Relaxed structures: BaSr3Sb2O

In BaSr3Sb2O, one O atom in 5 was replaced by N, F or Cl. All runs used one cell of 35 atoms, in which the atoms and the lattice relaxed.

BaSr3Sb2O (I4mm), relaxed in r2SCAN (our DFT code):
{"group": "I4mm", "cell": {"a": 5.021, "c": 17.826}, "sites": [["Ba", "2a", 0, 0, 0.9993], ["O", "2a", 0, 0, 0.8069], ["Sb", "2a", 0, 0, 0.1901], ["Sb", "2a", 0, 0, 0.4583], ["Sr", "2a", 0, 0, 0.6626], ["Sr", "4b", 0, 0.5, 0.3217]]}

BaSr3Sb2O (I4mm), relaxed in r2SCAN+D3(BJ) (our DFT code):
{"group": "I4mm", "cell": {"a": 4.995, "c": 17.676}, "sites": [["Ba", "2a", 0, 0, 0.9987], ["O", "2a", 0, 0, 0.8077], ["Sb", "2a", 0, 0, 0.1899], ["Sb", "2a", 0, 0, 0.4589], ["Sr", "2a", 0, 0, 0.6618], ["Sr", "4b", 0, 0.5, 0.3218]]}

N substituting for O in BaSr3Sb2O (I4mm), 1 in 5, relaxed in r2SCAN (our DFT code):
{"group": "I4", "cell": {"a": 11.272, "c": 17.764}, "sites": [["Ba", "2a", 0, 0, 0.2103], ["Ba", "8c", 0.1, 0.2989, 0.7014], ["N", "2a", 0, 0, 0.3864], ["O", "8c", 0.097, 0.2988, 0.8933], ["Sb", "2a", 0, 0, 0.012], ["Sb", "2a", 0, 0, 0.7422], ["Sb", "8c", 0.1006, 0.3015, 0.5101], ["Sb", "8c", 0.101, 0.3031, 0.2407], ["Sr", "2a", 0, 0, 0.5317], ["Sr", "4b", 0, 0.5, 0.3786], ["Sr", "8c", 0.0993, 0.2994, 0.0374], ["Sr", "8c", 0.0997, 0.8002, 0.3776], ["Sr", "8c", 0.1007, 0.8006, 0.8789]]}

N substituting for O in BaSr3Sb2O (I4mm), 1 in 5, relaxed in PBEsol (our DFT code):
{"group": "I4", "cell": {"a": 11.136, "c": 17.529}, "sites": [["Ba", "2a", 0, 0, 0.2106], ["Ba", "8c", 0.1, 0.2989, 0.7013], ["N", "2a", 0, 0, 0.3863], ["O", "8c", 0.0968, 0.2987, 0.8938], ["Sb", "2a", 0, 0, 0.0123], ["Sb", "2a", 0, 0, 0.7416], ["Sb", "8c", 0.1005, 0.3013, 0.5101], ["Sb", "8c", 0.1009, 0.303, 0.2404], ["Sr", "2a", 0, 0, 0.5318], ["Sr", "4b", 0, 0.5, 0.3784], ["Sr", "8c", 0.0992, 0.2994, 0.0378], ["Sr", "8c", 0.0997, 0.8, 0.3773], ["Sr", "8c", 0.1008, 0.8007, 0.8787]]}

N substituting for O in BaSr3Sb2O (I4mm), 1 in 5, relaxed in r2SCAN+D3(BJ) (our DFT code):
{"group": "I4", "cell": {"a": 11.214, "c": 17.612}, "sites": [["Ba", "2a", 0, 0, 0.2104], ["Ba", "8c", 0.1001, 0.299, 0.7021], ["N", "2a", 0, 0, 0.3858], ["O", "8c", 0.097, 0.2988, 0.8924], ["Sb", "2a", 0, 0, 0.0122], ["Sb", "2a", 0, 0, 0.7415], ["Sb", "8c", 0.1006, 0.3015, 0.5103], ["Sb", "8c", 0.1009, 0.3029, 0.2402], ["Sr", "2a", 0, 0, 0.5327], ["Sr", "4b", 0, 0.5, 0.3784], ["Sr", "8c", 0.0994, 0.2995, 0.0383], ["Sr", "8c", 0.0997, 0.8, 0.3775], ["Sr", "8c", 0.1008, 0.8006, 0.8787]]}

F substituting for O in BaSr3Sb2O (I4mm), 1 in 5, relaxed in r2SCAN (our DFT code):
{"group": "I4", "cell": {"a": 11.245, "c": 17.801}, "sites": [["Ba", "2a", 0, 0, 0.7967], ["Ba", "8c", 0.0995, 0.3012, 0.3003], ["F", "2a", 0, 0, 0.9859], ["O", "8c", 0.1004, 0.3001, 0.4925], ["Sb", "2a", 0, 0, 0.343], ["Sb", "2a", 0, 0, 0.6084], ["Sb", "8c", 0.0983, 0.2957, 0.1086], ["Sb", "8c", 0.0996, 0.2986, 0.8426], ["Sr", "2a", 0, 0, 0.1518], ["Sr", "4b", 0, 0.5, 0.4785], ["Sr", "8c", 0.0982, 0.7998, 0.4781], ["Sr", "8c", 0.1002, 0.2997, 0.6393], ["Sr", "8c", 0.1044, 0.7927, 0.9772]]}

F substituting for O in BaSr3Sb2O (I4mm), 1 in 5, relaxed in PBEsol (our DFT code):
{"group": "I4", "cell": {"a": 11.107, "c": 17.59}, "sites": [["Ba", "2a", 0, 0, 0.1962], ["Ba", "8c", 0.0995, 0.3012, 0.7001], ["F", "2a", 0, 0, 0.3877], ["O", "8c", 0.1006, 0.3002, 0.893], ["Sb", "2a", 0, 0, 0.0084], ["Sb", "2a", 0, 0, 0.7426], ["Sb", "8c", 0.0984, 0.296, 0.5088], ["Sb", "8c", 0.0996, 0.2986, 0.2421], ["Sr", "2a", 0, 0, 0.5513], ["Sr", "4b", 0, 0.5, 0.3783], ["Sr", "8c", 0.0983, 0.7998, 0.8779], ["Sr", "8c", 0.1001, 0.2998, 0.0395], ["Sr", "8c", 0.1042, 0.793, 0.3772]]}

F substituting for O in BaSr3Sb2O (I4mm), 1 in 5, relaxed in r2SCAN+D3(BJ) (our DFT code):
{"group": "I4", "cell": {"a": 11.184, "c": 17.666}, "sites": [["Ba", "2a", 0, 0, 0.7969], ["Ba", "8c", 0.0995, 0.3011, 0.3008], ["F", "2a", 0, 0, 0.9859], ["O", "8c", 0.1005, 0.3002, 0.4918], ["Sb", "2a", 0, 0, 0.3427], ["Sb", "2a", 0, 0, 0.6086], ["Sb", "8c", 0.0983, 0.2958, 0.1089], ["Sb", "8c", 0.0995, 0.2985, 0.842], ["Sr", "2a", 0, 0, 0.1518], ["Sr", "4b", 0, 0.5, 0.4783], ["Sr", "8c", 0.0984, 0.7998, 0.4779], ["Sr", "8c", 0.1001, 0.2998, 0.6401], ["Sr", "8c", 0.1042, 0.793, 0.9771]]}

F substituting for O in BaSr3Sb2O (I4mm), 1 in 5, relaxed in HSE06 (VASP):
{"group": "I4", "cell": {"a": 11.221, "c": 17.823}, "sites": [["Ba", "2a", 0, 0, 0.1976], ["Ba", "8c", 0.0995, 0.301, 0.7008], ["F", "2a", 0, 0, 0.3811], ["O", "8c", 0.1004, 0.3001, 0.8922], ["Sb", "2a", 0, 0, 0.009], ["Sb", "2a", 0, 0, 0.7427], ["Sb", "8c", 0.098, 0.2953, 0.5089], ["Sb", "8c", 0.0997, 0.2989, 0.2416], ["Sr", "2a", 0, 0, 0.5531], ["Sr", "4b", 0, 0.5, 0.3787], ["Sr", "8c", 0.0981, 0.7998, 0.8784], ["Sr", "8c", 0.1004, 0.2999, 0.04], ["Sr", "8c", 0.1045, 0.7926, 0.3771]]}

Cl substituting for O in BaSr3Sb2O (I4mm), 1 in 5, relaxed in r2SCAN (our DFT code):
{"group": "I4", "cell": {"a": 11.388, "c": 17.805}, "sites": [["Ba", "2a", 0, 0, 0.1979], ["Ba", "8c", 0.0981, 0.3008, 0.6984], ["Cl", "2a", 0, 0, 0.3826], ["O", "8c", 0.0944, 0.2975, 0.8943], ["Sb", "2a", 0, 0, 0.0089], ["Sb", "2a", 0, 0, 0.7433], ["Sb", "8c", 0.0985, 0.2962, 0.5074], ["Sb", "8c", 0.1, 0.3007, 0.2424], ["Sr", "2a", 0, 0, 0.554], ["Sr", "4b", 0, 0.5, 0.3798], ["Sr", "8c", 0.0963, 0.801, 0.8787], ["Sr", "8c", 0.0976, 0.2983, 0.0406], ["Sr", "8c", 0.1121, 0.7799, 0.3759]]}

Cl substituting for O in BaSr3Sb2O (I4mm), 1 in 5, relaxed in PBEsol (our DFT code):
{"group": "I4", "cell": {"a": 11.245, "c": 17.59}, "sites": [["Ba", "2a", 0, 0, 0.1981], ["Ba", "8c", 0.0981, 0.3008, 0.6981], ["Cl", "2a", 0, 0, 0.3825], ["O", "8c", 0.0941, 0.2975, 0.8951], ["Sb", "2a", 0, 0, 0.0092], ["Sb", "2a", 0, 0, 0.7431], ["Sb", "8c", 0.0984, 0.2955, 0.5074], ["Sb", "8c", 0.1, 0.3007, 0.2421], ["Sr", "2a", 0, 0, 0.5536], ["Sr", "4b", 0, 0.5, 0.3798], ["Sr", "8c", 0.0967, 0.8012, 0.8786], ["Sr", "8c", 0.0978, 0.2984, 0.0408], ["Sr", "8c", 0.1118, 0.7801, 0.3755]]}

Cl substituting for O in BaSr3Sb2O (I4mm), 1 in 5, relaxed in r2SCAN+D3(BJ) (our DFT code):
{"group": "I4", "cell": {"a": 11.323, "c": 17.676}, "sites": [["Ba", "2a", 0, 0, 0.1979], ["Ba", "8c", 0.0981, 0.3007, 0.6989], ["Cl", "2a", 0, 0, 0.3829], ["O", "8c", 0.0941, 0.2975, 0.8937], ["Sb", "2a", 0, 0, 0.009], ["Sb", "2a", 0, 0, 0.7432], ["Sb", "8c", 0.0986, 0.2961, 0.5077], ["Sb", "8c", 0.1, 0.3005, 0.242], ["Sr", "2a", 0, 0, 0.5542], ["Sr", "4b", 0, 0.5, 0.3796], ["Sr", "8c", 0.0968, 0.8012, 0.8785], ["Sr", "8c", 0.0975, 0.2984, 0.0412], ["Sr", "8c", 0.1118, 0.78, 0.3757]]}

Cl substituting for O in BaSr3Sb2O (I4mm), 1 in 5, relaxed in HSE06 (VASP):
{"group": "I4", "cell": {"a": 11.363, "c": 17.821}, "sites": [["Ba", "2a", 0, 0, 0.1978], ["Ba", "8c", 0.0979, 0.3004, 0.6988], ["Cl", "2a", 0, 0, 0.3815], ["O", "8c", 0.0945, 0.2976, 0.8939], ["Sb", "2a", 0, 0, 0.0091], ["Sb", "2a", 0, 0, 0.7427], ["Sb", "8c", 0.0984, 0.2961, 0.5078], ["Sb", "8c", 0.1, 0.3005, 0.2416], ["Sr", "2a", 0, 0, 0.5538], ["Sr", "4b", 0, 0.5, 0.3798], ["Sr", "8c", 0.0961, 0.801, 0.8789], ["Sr", "8c", 0.0977, 0.2988, 0.0411], ["Sr", "8c", 0.1122, 0.78, 0.376]]}
